Relaxed structures from a DFT study of the aqueous equilibrium [Ru(C3H4N2)(H2O)5]³⁺ ⇌ [Ru(C3H4N2)(OH)(H2O)4]²⁺ + H⁺; ligand, in any protonation state: imidazole

They can include metastable forms and fragments. Learned potentials proposed many of the starting structures.

A dissolved species (3 C, 14 H, 2 N, 5 O and 1 Ru atoms, charge +3, doublet), relaxed in B3LYP-D4 in a continuum of water:
25
pbc="F F F"
Ru 0.738 0.579 0.096
C -2.644 -1.629 -0.968
C -1.774 -0.593 -1.153
N -0.802 -0.668 -0.163
C -1.084 -1.73 0.603
N -2.19 -2.32 0.139
H -3.531 -1.935 -1.516
H -1.764 0.184 -1.911
H -0.519 -2.063 1.47
O 2.368 1.862 0.344
O 1.46 0.126 -1.753
O 0.09 1.097 1.958
O 1.847 -0.955 0.989
O -0.363 2.12 -0.797
H 1.76 -0.789 -1.909
H -1.216 2.315 -0.367
H 2.246 2.813 0.175
H 2.054 -1.7 0.397
H -0.771 1.55 2.021
H -2.623 -3.149 0.546
H 0.107 2.971 -0.841
H 2.885 1.781 1.166
H 0.106 0.403 2.642
H 0.919 0.392 -2.519
H 2.702 -0.663 1.353

A dissolved species (3 C, 14 H, 2 N, 5 O and 1 Ru atoms, charge +3, doublet), relaxed in B3LYP-D4 in a continuum of water:
25
pbc="F F F"
Ru -0.551 -0.357 0.671
C 1.834 1.817 -1.983
C 1.139 1.689 -0.813
N 0.588 0.415 -0.779
C 0.944 -0.211 -1.909
N 1.69 0.615 -2.648
H 2.409 2.641 -2.395
H 1 2.398 -0.003
H 0.669 -1.223 -2.195
O -1.755 -1.152 2.182
O -1.161 1.565 1.23
O -2.133 -0.561 -0.598
O 0.969 -0.178 2.015
O 0.055 -2.285 0.124
H -1.634 -2.087 2.422
H -2.5 0.252 -0.99
H -1.658 2.05 0.546
H 1.751 -0.746 1.89
H -0.423 -2.997 0.585
H 2.085 0.386 -3.56
H -2.053 -1.221 -1.311
H -1.829 -0.651 3.014
H 1.286 0.722 2.21
H 1.001 -2.463 0.271
H -1.724 1.583 2.025

A dissolved species (3 C, 14 H, 2 N, 5 O and 1 Ru atoms, charge +3, doublet), relaxed in B3LYP-D4 in a continuum of water:
25
pbc="F F F"
Ru 0.332 0.052 -0.826
C -1.433 0.706 1.561
C -1.678 0.264 2.83
N -0.828 -0.805 3.035
C -0.092 -1.001 1.937
N -0.438 -0.094 1.014
H -1.88 1.526 1.008
H -2.369 0.608 3.595
H 0.658 -1.78 1.821
O 0.957 1.954 -0.452
O 2.134 -0.741 -0.121
O -0.273 -1.85 -1.247
O 1.106 0.195 -2.758
O -1.465 0.86 -1.539
H -0.767 -1.366 3.885
H 0.273 2.647 -0.404
H 1.567 2.091 0.296
H 2.789 -0.92 -0.82
H 2.592 -0.181 0.532
H -0.845 -1.973 -2.026
H 0.411 -2.543 -1.269
H 0.904 0.999 -3.27
H 2.049 -0.004 -2.896
H -2.25 0.303 -1.392
H -1.456 1.054 -2.493

A dissolved species (3 C, 14 H, 2 N, 5 O and 1 Ru atoms, charge +3, doublet), relaxed in B3LYP-D4 in a continuum of water:
25
pbc="F F F"
Ru -0.763 0.091 -0.346
C 3.223 -0.547 0.738
C 2.234 -0.423 -0.196
N 1.042 -0.178 0.472
C 1.31 -0.156 1.785
N 2.614 -0.38 1.966
H 4.289 -0.736 0.642
H 2.285 -0.482 -1.279
H 0.59 0.007 2.582
O -0.211 -1.056 -2.009
O -0.057 1.731 -1.326
O -1.463 -1.552 0.638
O -1.326 1.248 1.307
O -2.647 0.361 -1.195
H -2.272 1.475 1.335
H -2.115 -1.406 1.347
H 0.019 1.675 -2.296
H -2.703 0.468 -2.161
H 0.116 -1.95 -1.802
H 3.078 -0.418 2.875
H -1.773 -2.301 0.097
H -0.453 2.593 -1.106
H -0.93 -1.183 -2.654
H -3.237 1.025 -0.797
H -0.849 2.094 1.384

A dissolved species (3 C, 14 H, 2 N, 5 O and 1 Ru atoms, charge +3, doublet), relaxed in B3LYP-D4 in a continuum of water:
25
pbc="F F F"
Ru -0.235 -0.096 -0.854
C 0.527 -0.208 3.253
C 0.062 -0.769 2.098
N 0.246 0.148 1.072
C 0.811 1.241 1.602
N 0.985 1.05 2.913
H 0.574 -0.583 4.272
H -0.376 -1.747 1.924
H 1.08 2.147 1.065
O 1.26 1.258 -1.416
O -0.745 -0.369 -2.861
O -1.539 1.468 -0.791
O -1.737 -1.441 -0.299
O 1.056 -1.67 -0.963
H 1.727 -1.651 -1.669
H 2.168 0.966 -1.216
H -2.197 -1.852 -1.052
H -1.163 2.367 -0.801
H -1.024 -1.26 -3.135
H 1.394 1.731 3.552
H -2.235 1.448 -0.109
H 1.26 1.489 -2.362
H -2.436 -1.06 0.262
H -0.136 -0.037 -3.544
H 0.674 -2.567 -0.941

A dissolved species (3 C, 14 H, 2 N, 5 O and 1 Ru atoms, charge +3, doublet), relaxed in B3LYP-D4 in a continuum of water:
25
pbc="F F F"
Ru 0.776 -0.397 -0.204
C -3.001 1.364 0.092
C -2.053 0.648 -0.584
N -0.939 0.531 0.237
C -1.212 1.165 1.385
N -2.445 1.675 1.317
H -4.005 1.674 -0.182
H -2.085 0.21 -1.577
H -0.544 1.264 2.237
O 0.496 0.005 -2.241
O 1.805 1.34 0.091
O -0.21 -2.153 -0.508
O 1.054 -0.815 1.827
O 2.573 -1.347 -0.682
H 1.232 -0.291 -2.807
H -0.739 -2.51 0.229
H 1.9 -1.253 2.031
H 2.376 1.65 -0.635
H 2.587 -1.913 -1.475
H -2.895 2.211 2.06
H -0.749 -2.223 -1.317
H 2.309 1.423 0.921
H 3.045 -1.826 0.021
H 0.364 -1.376 2.225
H 0.36 0.944 -2.461

A dissolved species (3 C, 14 H, 2 N, 5 O and 1 Ru atoms, charge +3, doublet), relaxed in B3LYP-D4 in a continuum of water:
25
pbc="F F F"
Ru -0.507 0.673 0.016
C 2.417 -2.281 -0.416
C 1.88 -1.061 -0.718
N 0.718 -0.908 0.025
C 0.558 -2.016 0.761
N 1.571 -2.853 0.514
H 3.309 -2.787 -0.774
H 2.229 -0.295 -1.404
H -0.253 -2.212 1.458
O -2.104 -0.557 0.587
O -0.886 0.345 -1.957
O -1.768 2.336 0.009
O -0.124 1 1.989
O 1.078 1.916 -0.558
H -2.934 -0.08 0.764
H -1.803 0.14 -2.214
H -1.618 3.014 -0.673
H -0.858 0.867 2.617
H 1.842 1.906 0.047
H 1.691 -3.767 0.949
H -0.532 0.989 -2.598
H -2.729 2.192 0.065
H 0.829 2.853 -0.648
H -2.33 -1.243 -0.067
H 0.323 1.832 2.226

A dissolved species (3 C, 14 H, 2 N, 5 O and 1 Ru atoms, charge +3, doublet), relaxed in B3LYP-D4 in a continuum of water:
25
pbc="F F F"
Ru -0.489 0.686 -0.015
C 2.217 -2.459 -0.542
C 1.56 -1.347 -0.989
N 0.735 -0.897 0.033
C 0.892 -1.725 1.075
N 1.776 -2.672 0.749
H 2.948 -3.106 -1.018
H 1.62 -0.839 -1.946
H 0.383 -1.653 2.032
O -2.102 -0.543 0.168
O -0.56 0.561 -2.104
O -1.736 2.358 -0.055
O -0.439 0.822 2.075
O 1.126 1.91 -0.2
H -2.684 -0.417 0.939
H -0.896 -0.285 -2.452
H -2.21 2.562 -0.881
H -1.055 1.481 2.443
H 1.216 2.644 0.434
H 2.072 -3.43 1.365
H -1.102 1.251 -2.526
H -2.373 2.465 0.673
H 1.33 2.256 -1.088
H -2.666 -0.668 -0.616
H 0.434 1.043 2.446

A dissolved species with 12 outer waters (3 C, 38 H, 2 N, 17 O and 1 Ru atoms, charge +3, doublet), relaxed in B3LYP-D4 in a continuum of water:
61
pbc="F F F"
Ru 0.696 -0.06 0.649
C 4.482 -0.439 2.412
C 3.584 -0.684 1.41
N 2.395 -0.05 1.731
C 2.57 0.566 2.903
N 3.818 0.344 3.335
H 5.516 -0.745 2.549
H 3.7 -1.256 0.495
H 1.827 1.153 3.435
O 1.133 -1.996 -0.065
O 1.686 0.774 -0.921
O -0.322 -0.798 2.272
O 0.232 1.86 1.355
O -1.063 -0.206 -0.435
H -0.675 1.834 1.763
H -1.153 -0.281 2.424
H 1.881 0.276 -1.767
H -0.926 -0.589 -1.334
H 0.646 -2.657 0.497
H 4.207 0.701 4.208
H -0.513 -1.777 2.196
H 1.348 1.685 -1.138
H 0.748 -2.089 -0.969
H -1.778 0.502 -0.444
H 0.217 2.507 0.605
O 2.151 -0.412 -3.244
H 3.009 -0.836 -3.397
H 2.026 0.256 -3.962
O 0.528 3.161 -0.984
H 0.993 4.002 -1.107
H -0.296 3.201 -1.538
O -0.313 -5.581 3.118
H -0.193 -6.391 2.598
H -1.097 -5.755 3.663
O 1.471 1.482 -5.077
H 1.608 1.314 -6.023
H 1.821 2.375 -4.924
O -0.137 -1.617 -2.525
H 0.699 -1.308 -2.955
H -0.495 -2.332 -3.072
O -2.729 -2.512 0.235
H -2.947 -2.902 -0.626
H -2.225 -1.701 0.021
O -0.506 -3.324 1.591
H -0.474 -4.151 2.131
H -1.37 -3.294 1.116
O -2.162 1.187 2.311
H -2.664 1.358 1.489
H -2.657 1.608 3.055
O -2.968 1.588 -0.382
H -3.805 1.215 -0.699
H -2.652 2.191 -1.104
O -1.756 2.933 -2.383
H -2.148 3.656 -2.895
H -1.539 2.209 -3.034
O -3.421 2.316 4.459
H -3.456 3.285 4.422
H -4.345 2.044 4.574
O -1.079 0.923 -4.038
H -0.923 0.099 -3.543
H -0.207 1.138 -4.437

A dissolved species (3 C, 13 H, 2 N, 5 O and 1 Ru atoms, charge +2, doublet), relaxed in B3LYP-D4 in a continuum of water:
24
pbc="F F F"
Ru 0.24 0.383 0.885
C -0.537 -0.858 -3.075
C 0.308 -0.488 -2.06
N -0.452 -0.213 -0.936
C -1.729 -0.411 -1.263
N -1.807 -0.8 -2.549
H -0.347 -1.151 -4.104
H 1.391 -0.404 -2.056
H -2.586 -0.286 -0.606
O 0.999 1.04 2.79
O 1.699 -1.17 0.893
O 1.635 1.602 -0.031
O -1.036 -0.929 1.853
O -1.038 1.804 1.008
H 2.398 -1.099 1.565
H 1.984 2.314 0.535
H -1.504 1.96 0.169
H 1.121 0.328 3.442
H -0.777 -1.151 2.765
H 1.376 2.02 -0.871
H -2.671 -1.017 -3.044
H 2.143 -1.392 0.058
H -1.229 -1.773 1.406
H 0.419 1.69 3.223

A dissolved species (3 C, 13 H, 2 N, 5 O and 1 Ru atoms, charge +2, doublet), relaxed in B3LYP-D4 in a continuum of water:
24
pbc="F F F"
Ru 0.209 0.376 0.878
C -0.488 -0.75 -3.113
C 0.321 -0.296 -2.106
N -0.435 -0.212 -0.947
C -1.673 -0.605 -1.248
N -1.732 -0.932 -2.548
H -0.292 -0.956 -4.162
H 1.375 -0.034 -2.126
H -2.516 -0.653 -0.563
O 0.973 0.895 2.797
O 1.641 -1.201 0.866
O 1.642 1.612 -0.046
O -1.199 -0.888 1.807
O -1.077 1.793 1.003
H 2.192 -1.293 0.071
H 2.149 2.149 0.588
H -0.853 2.532 0.413
H 1.942 0.956 2.861
H -2.014 -0.416 2.053
H 1.273 2.247 -0.685
H -2.568 -1.258 -3.032
H 1.317 -2.093 1.08
H -0.877 -1.298 2.629
H 0.689 0.323 3.53

A dissolved species (3 C, 13 H, 2 N, 5 O and 1 Ru atoms, charge +2, doublet), relaxed in B3LYP-D4 in a continuum of water:
24
pbc="F F F"
Ru -0.047 -0.202 -0.955
C 0.395 0.266 3.218
C 0.331 -0.493 2.078
N 0.124 0.352 1
C 0.066 1.595 1.478
N 0.226 1.57 2.813
H 0.543 -0.004 4.26
H 0.415 -1.57 1.958
H -0.091 2.499 0.894
O -1.754 0.943 -1.221
O 1.106 1.206 -1.551
O -0.188 -0.828 -3.011
O 1.535 -1.511 -0.694
O -1.364 -1.799 -0.446
H -1.129 -2.374 0.301
H 1.643 1.58 -0.832
H -1.783 1.82 -0.799
H 0.263 -0.217 -3.62
H 2.244 -1.23 -0.09
H 1.972 -1.78 -1.522
H -1.63 -2.387 -1.173
H -1.096 -0.908 -3.35
H 0.221 2.39 3.418
H -2.002 1.082 -2.153

A dissolved species (3 C, 13 H, 2 N, 5 O and 1 Ru atoms, charge +2, doublet), relaxed in B3LYP-D4 in a continuum of water:
24
pbc="F F F"
Ru 0.031 -0.114 -0.977
C 0.405 0.187 3.199
C 0.496 -0.502 2.02
N 0.12 0.347 0.991
C -0.189 1.524 1.537
N -0.023 1.454 2.866
H 0.603 -0.107 4.226
H 0.791 -1.531 1.838
H -0.518 2.412 1.003
O -1.571 1.229 -1.251
O 1.234 1.293 -1.476
O -0.14 -0.703 -3.018
O 1.595 -1.496 -0.699
O -1.354 -1.673 -0.54
H -2.282 -1.415 -0.404
H 2.138 1.116 -1.167
H -1.274 2.154 -1.32
H -0.992 -0.511 -3.445
H 2.4 -1.117 -0.304
H 1.889 -1.915 -1.528
H -1.127 -2.279 0.186
H 0.045 -1.641 -3.2
H -0.187 2.221 3.517
H -2.092 1.065 -2.056

A dissolved species with 12 outer waters (3 C, 37 H, 2 N, 17 O and 1 Ru atoms, charge +2, doublet), relaxed in B3LYP-D4 in a continuum of water:
60
pbc="F F F"
Ru -0.377 -0.466 -0.079
C -0.478 -0.684 -4.297
C 0.057 -0.252 -3.111
N -0.711 -0.752 -2.073
C -1.693 -1.465 -2.62
N -1.576 -1.441 -3.962
H -0.18 -0.518 -5.328
H 0.928 0.37 -2.931
H -2.475 -1.996 -2.083
O 0.036 -0.197 2.004
O 1.458 -1.418 -0.113
O 0.6 1.279 -0.514
O -1.195 -2.341 0.275
O -2.13 0.399 0.133
H 2.216 -0.885 0.256
H 1.092 1.726 0.234
H -2.737 0.212 -0.601
H -0.352 -0.926 2.541
H -1.108 -2.598 1.232
H 0.101 1.982 -1.023
H -2.204 -1.91 -4.613
H 1.748 -1.815 -0.975
H -0.745 -3.041 -0.28
H -0.237 0.671 2.393
O 0.084 -4.113 -1.271
H 0.879 -3.696 -1.655
H -0.459 -4.363 -2.035
O -3.532 -2.082 3.737
H -3.568 -1.202 3.278
H -4.191 -2.633 3.287
O 4.496 -0.999 -1.665
H 4.786 -0.326 -2.3
H 4.182 -0.497 -0.885
O -3.449 0.335 2.507
H -2.93 0.936 3.063
H -2.957 0.312 1.644
O 2.351 -2.551 -2.379
H 3.191 -2.042 -2.25
H 1.921 -2.141 -3.147
O -2.063 2.995 0.714
H -2.956 3.32 0.9
H -2.165 2.026 0.487
O 1.983 2.34 1.467
H 1.249 2.441 2.112
H 2.319 3.249 1.272
O -1.018 -2.527 2.928
H -0.542 -3.191 3.449
H -1.943 -2.473 3.296
O -0.727 3.256 -1.662
H -1.294 2.984 -2.4
H -1.332 3.346 -0.887
O 3.46 0.105 0.776
H 3.95 -0.24 1.538
H 3.01 0.924 1.095
O -0.438 2.332 2.807
H -0.742 2.616 3.682
H -1.081 2.698 2.149
O 2.902 4.859 0.901
H 2.727 5.113 -0.02
H 3.863 4.95 0.999
